Relaxed crystal structures

FeGeSbO6 (P-31c), relaxed in HSE06:
{"group": "P-31c", "cell": {"a": 4.974, "c": 8.761}, "sites": [["Fe", "2b", 0, 0, 0], ["Ge", "2c", "1/3", "2/3", 0.25], ["Sb", "2d", "2/3", "1/3", 0.25], ["O", "12i", 0.0124, 0.351, 0.1314]]}

YCrTeO6 (P-31c), relaxed in HSE06:
{"group": "P-31c", "cell": {"a": 5.103, "c": 9.732}, "sites": [["Y", "2b", 0, 0, 0], ["Cr", "2c", "1/3", "2/3", 0.25], ["Te", "2d", "2/3", "1/3", 0.25], ["O", "12i", 0.0095, 0.3658, 0.6411]]}

FeAlTeO6 (P-31c), relaxed in HSE06:
{"group": "P-31c", "cell": {"a": 4.909, "c": 8.771}, "sites": [["Fe", "2b", 0, 0, 0], ["Al", "2c", "1/3", "2/3", 0.25], ["Te", "2d", "2/3", "1/3", 0.25], ["O", "12i", 0.0022, 0.3481, 0.1327]]}

FeGeAsO6 (P-31c), relaxed in HSE06:
{"group": "P-31c", "cell": {"a": 4.787, "c": 8.736}, "sites": [["Fe", "2b", 0, 0, 0], ["Ge", "2c", "1/3", "2/3", 0.25], ["As", "2d", "2/3", "1/3", 0.25], ["O", "12i", -0.0089, 0.3481, 0.1348]]}

FeGaTeO6 (P-31c), relaxed in HSE06:
{"group": "P-31c", "cell": {"a": 4.991, "c": 8.777}, "sites": [["Fe", "2b", 0, 0, 0], ["Ga", "2c", "1/3", "2/3", 0.25], ["Te", "2d", "2/3", "1/3", 0.25], ["O", "12i", 0.0088, 0.3477, 0.6308]]}

FeSiAsO6 (P-31c), relaxed in HSE06:
{"group": "P-31c", "cell": {"a": 4.667, "c": 8.718}, "sites": [["Fe", "2b", 0, 0, 0], ["Si", "2c", "1/3", "2/3", 0.25], ["As", "2d", "2/3", "1/3", 0.25], ["O", "12i", 0.0064, 0.3606, 0.1376]]}

FeSnSbO6 (P-31c), relaxed in HSE06:
{"group": "P-31c", "cell": {"a": 5.175, "c": 8.755}, "sites": [["Fe", "2b", 0, 0, 0], ["Sn", "2c", "1/3", "2/3", 0.25], ["Sb", "2d", "2/3", "1/3", 0.25], ["O", "12i", -0.0111, 0.3314, 0.1281]]}

FeGaTeO6 (P-31c), relaxed in r2SCANh:
{"group": "P-31c", "cell": {"a": 4.984, "c": 8.74}, "sites": [["Fe", "2b", 0, 0, 0], ["Ga", "2c", "1/3", "2/3", 0.25], ["Te", "2d", "2/3", "1/3", 0.25], ["O", "12i", 0.0079, 0.3472, 0.6304]]}
